Relaxed structures from a DFT study of the reaction O-H* + O-WF5* → (O)2WF4* + HF (later ligand exchange; following O-H* + WF6 → O-WF5* + HF; the grafted W is bonded to one O and one OH of the surface) on amorphous InGaZnO4 with 6.9 OH per nm²

They can include metastable forms and reference structures, such as a clean host or a free molecule. Learned potentials proposed many of the starting structures, and made any amorphous part.

A slab (F4Ga12H12In12O55WZn12), relaxed in r2SCAN+rVV10 with the first 49 atoms held:
108
Lattice="10.829 0 0 0.3179 10.7511 0 0 0 27.5" pbc="T T F"
H 6.159 1.301 6.038
H 9.985 6.903 6
O 6.706 1.677 6.732
H 1.831 8.44 6.737
O 10.09 6.826 6.95
O 8.868 9.608 7.05
H 6.772 5.285 7.134
O 2.513 8.651 7.381
H 3.297 10.146 7.561
Zn 3.717 7.121 7.902
Zn 6.086 3.032 8.03
O 6.423 4.947 7.963
O 2.601 5.678 8.016
In 7.698 0.346 8.124
Zn 0.766 6.134 8.088
Ga 9.493 8.29 8.071
O 3.888 10.652 8.162
O 5.386 7.717 8.442
O 4.489 2.702 9.114
O 0.259 7.92 9.051
O 1.716 3.176 9.243
Zn 1.709 9.127 9.236
Ga 4.83 9.322 9.173
O 7.258 2.042 9.269
In 2.622 1.39 9.402
H 9.552 5.044 9.396
O 10.501 5.272 9.447
O 6.345 10.305 9.376
O 8.415 7.617 9.45
In 3.377 4.463 9.578
In 6.727 6.307 9.645
O 9.246 10.389 9.787
O 0.994 0.127 9.881
O 3.435 8.629 10.243
In 5.629 1.426 10.6
O 8.09 4.944 10.619
O 4.987 5.459 10.582
Ga 10.218 0.599 10.681
O 9.913 2.411 10.734
Zn 8.079 2.971 10.749
In 10.23 7.105 10.838
In 7.68 9.351 10.783
In 0.573 3.853 10.89
O 3.678 0.929 11.12
O 2.184 5.177 11.183
Zn 4.381 7.154 11.381
O 6.287 7.765 11.385
O 6.467 2.804 11.964
Zn 2.419 8.977 11.968
O 0.561 8.506 11.882
O 6.601 0.082 11.984
O 1.53 2.349 12.122
O 10.403 5.544 12.211
Zn 5.674 4.568 12.275
Ga 8.681 4.988 12.43
O 8.757 8.327 12.444
O 9.967 0.344 12.521
Ga 2.888 1.185 12.867
O 3.287 7.311 12.895
Ga 7.104 7.548 13.076
Ga 10.276 9.34 13.079
O 8.924 3.307 13.166
O 7.188 5.723 13.228
In 2.3 5.43 13.273
O 3.037 10.106 13.332
In 10.761 2.168 13.469
In 6.484 1.239 13.621
O 4.245 4.592 13.606
O 4.424 1.669 13.901
O 5.964 8.542 14.131
Zn 4.034 8.56 14.2
O 1.648 1.355 14.476
O 1.001 4.046 14.544
Ga 4.734 3.281 14.759
O 1.242 6.606 14.765
O 10.748 9.646 14.836
O 6.592 2.949 14.988
Ga 8.387 3.33 14.954
O 7.295 0.047 15.202
H 1.779 7.319 15.19
Zn 1.845 10.334 15.206
O 9.67 2.065 15.398
O 8.358 7.907 15.391
O 9.142 4.898 15.502
Ga 6.995 9.134 15.522
Ga 0.233 5.334 15.738
O 2.729 8.667 15.679
Zn 9.156 0.296 15.776
F 4.767 6.583 15.933
In 1.643 2.6 16.113
Zn 10.327 8.421 16.247
O 3.699 3.248 16.305
Ga 8.525 6.371 16.371
H 3.031 8.523 16.588
H 3.873 3.968 16.938
O 10.276 6.671 16.935
O 1.434 0.724 17.016
O 6.046 8.581 17.05
O 0.958 4.287 17.17
O 7.021 6.105 17.373
O 9.913 10.002 17.361
H 0.713 0.524 17.624
W 5.455 6.984 17.661
F 3.725 7.738 18.019
H 0.664 4.433 18.072
F 4.606 5.3 18.063
H 9.309 9.928 18.104
F 5.79 7.248 19.462

A slab (F4Ga12H12In12O55WZn12), relaxed in r2SCAN+rVV10 with the first 49 atoms held:
108
Lattice="10.829 0 0 0.3179 10.7511 0 0 0 27.5" pbc="T T F"
H 6.159 1.301 6.038
H 9.985 6.903 6
O 6.706 1.677 6.732
H 1.832 8.44 6.737
O 10.09 6.826 6.95
O 8.868 9.608 7.05
H 6.772 5.285 7.134
O 2.513 8.651 7.381
H 3.297 10.146 7.561
Zn 3.717 7.121 7.902
Zn 6.086 3.032 8.03
O 6.423 4.947 7.963
O 2.601 5.678 8.016
In 7.698 0.346 8.124
Zn 0.766 6.134 8.088
Ga 9.493 8.29 8.071
O 3.888 10.652 8.162
O 5.386 7.717 8.442
O 4.489 2.702 9.114
O 0.259 7.92 9.051
O 1.716 3.176 9.243
Zn 1.709 9.127 9.236
Ga 4.83 9.322 9.173
O 7.258 2.042 9.269
In 2.622 1.39 9.402
H 9.552 5.044 9.396
O 10.501 5.272 9.447
O 8.415 7.617 9.45
O 6.345 10.305 9.376
In 3.377 4.463 9.578
In 6.727 6.307 9.645
O 9.246 10.39 9.787
O 0.994 0.127 9.881
O 3.435 8.628 10.243
In 5.629 1.426 10.6
O 8.09 4.944 10.619
O 4.987 5.459 10.582
Ga 10.218 0.599 10.681
O 9.913 2.411 10.734
Zn 8.079 2.971 10.749
In 10.23 7.105 10.838
In 7.68 9.351 10.783
In 0.573 3.853 10.89
O 3.678 0.929 11.12
O 2.184 5.177 11.183
Zn 4.381 7.154 11.381
O 6.286 7.765 11.385
O 6.467 2.804 11.964
Zn 2.419 8.978 11.968
O 0.562 8.508 11.878
O 6.594 0.081 11.98
O 1.53 2.349 12.131
O 10.403 5.543 12.211
Zn 5.679 4.571 12.273
Ga 8.68 4.991 12.43
O 8.76 8.326 12.437
O 9.962 0.344 12.518
Ga 2.884 1.187 12.865
O 3.288 7.317 12.895
Ga 7.108 7.552 13.084
Ga 10.273 9.34 13.076
O 8.92 3.309 13.166
O 7.186 5.725 13.225
In 2.302 5.433 13.271
O 3.034 10.11 13.334
In 10.746 2.164 13.466
In 6.476 1.232 13.621
O 4.246 4.596 13.604
O 4.41 1.672 13.908
O 5.971 8.554 14.136
Zn 4.047 8.559 14.198
O 1.609 1.342 14.49
O 1.005 4.046 14.538
Ga 4.738 3.287 14.756
O 1.249 6.6 14.766
O 10.758 9.64 14.827
O 6.589 2.946 14.986
Ga 8.382 3.326 14.955
O 7.312 0.046 15.174
H 1.779 7.32 15.188
Zn 1.846 10.313 15.174
O 9.667 2.065 15.398
O 8.346 7.884 15.355
O 9.139 4.889 15.509
Ga 7.014 9.142 15.53
Ga 0.231 5.332 15.736
O 2.743 8.672 15.68
Zn 9.162 0.312 15.818
F 4.743 6.586 15.937
In 1.661 2.613 16.097
Zn 10.296 8.416 16.224
O 3.715 3.258 16.313
Ga 8.52 6.369 16.368
H 3.043 8.496 16.586
H 3.878 3.993 16.931
O 10.275 6.668 16.922
O 6.034 8.584 17.037
O 1.362 0.761 17.055
O 0.973 4.289 17.168
O 9.59 9.879 17.337
O 7.009 6.111 17.365
W 5.45 6.993 17.658
H 1.885 0.551 17.835
F 3.719 7.768 18.019
H 10.165 10.212 18.031
H 0.62 4.393 18.055
F 4.585 5.316 18.065
F 5.777 7.253 19.459

A slab (F4Ga12H12In12O55WZn12), relaxed in r2SCAN+rVV10 with the first 49 atoms held:
108
Lattice="10.829 0 0 0.3179 10.7511 0 0 0 27.5" pbc="T T F"
H 6.159 1.301 6.038
H 9.985 6.903 6
O 6.706 1.677 6.732
H 1.831 8.44 6.737
O 10.09 6.826 6.95
O 8.868 9.608 7.05
H 6.772 5.285 7.134
O 2.513 8.651 7.381
H 3.297 10.146 7.561
Zn 3.717 7.121 7.902
Zn 6.086 3.032 8.03
O 6.423 4.947 7.963
O 2.601 5.678 8.016
In 7.698 0.346 8.124
Zn 0.766 6.134 8.088
Ga 9.493 8.29 8.071
O 3.888 10.652 8.162
O 5.386 7.717 8.442
O 4.489 2.702 9.114
O 0.259 7.92 9.051
O 1.716 3.176 9.243
Zn 1.709 9.127 9.236
Ga 4.83 9.322 9.173
O 7.258 2.042 9.269
In 2.622 1.39 9.402
H 9.552 5.044 9.396
O 10.501 5.272 9.447
O 6.345 10.305 9.376
O 8.415 7.617 9.45
In 3.377 4.463 9.578
In 6.727 6.307 9.645
O 9.246 10.389 9.787
O 0.994 0.127 9.881
O 3.435 8.629 10.243
In 5.629 1.426 10.6
O 8.09 4.944 10.619
O 4.987 5.459 10.582
Ga 10.218 0.599 10.681
O 9.913 2.411 10.734
Zn 8.079 2.971 10.749
In 10.23 7.105 10.838
In 7.68 9.351 10.783
In 0.573 3.853 10.89
O 3.678 0.929 11.12
O 2.184 5.177 11.183
Zn 4.381 7.154 11.381
O 6.287 7.765 11.385
O 6.467 2.804 11.964
Zn 2.419 8.977 11.968
O 0.562 8.506 11.882
O 6.602 0.083 11.983
O 1.53 2.349 12.122
O 10.403 5.543 12.212
Zn 5.674 4.569 12.275
Ga 8.68 4.988 12.43
O 8.758 8.328 12.442
O 9.967 0.344 12.521
Ga 2.888 1.185 12.867
O 3.287 7.311 12.895
Ga 7.105 7.549 13.078
Ga 10.275 9.34 13.078
O 8.923 3.306 13.165
O 7.187 5.724 13.227
In 2.299 5.431 13.273
O 3.035 10.106 13.333
In 10.76 2.169 13.468
In 6.483 1.239 13.62
O 4.244 4.592 13.607
O 4.423 1.669 13.901
O 5.961 8.548 14.127
Zn 4.032 8.559 14.202
O 1.646 1.357 14.476
O 1 4.046 14.543
Ga 4.732 3.28 14.759
O 1.24 6.606 14.766
O 10.747 9.646 14.835
O 6.591 2.949 14.988
Ga 8.386 3.329 14.953
O 7.296 0.048 15.2
H 1.778 7.319 15.192
Zn 1.844 10.334 15.202
O 9.67 2.065 15.399
O 8.351 7.902 15.375
O 9.141 4.896 15.499
Ga 6.995 9.136 15.518
Ga 0.23 5.334 15.736
O 2.725 8.667 15.68
Zn 9.156 0.297 15.777
F 4.76 6.595 15.932
In 1.639 2.601 16.113
Zn 10.327 8.419 16.243
O 3.697 3.249 16.305
Ga 8.52 6.371 16.362
H 3.029 8.526 16.59
H 3.869 3.971 16.935
O 10.27 6.672 16.931
O 1.431 0.725 17.015
O 6.051 8.585 17.05
O 0.957 4.289 17.17
O 7.017 6.105 17.365
O 9.9 9.994 17.359
H 0.721 0.527 17.636
W 5.455 6.989 17.66
F 3.729 7.75 18.022
H 0.651 4.429 18.069
F 4.601 5.308 18.059
H 9.292 9.919 18.098
F 5.794 7.248 19.46
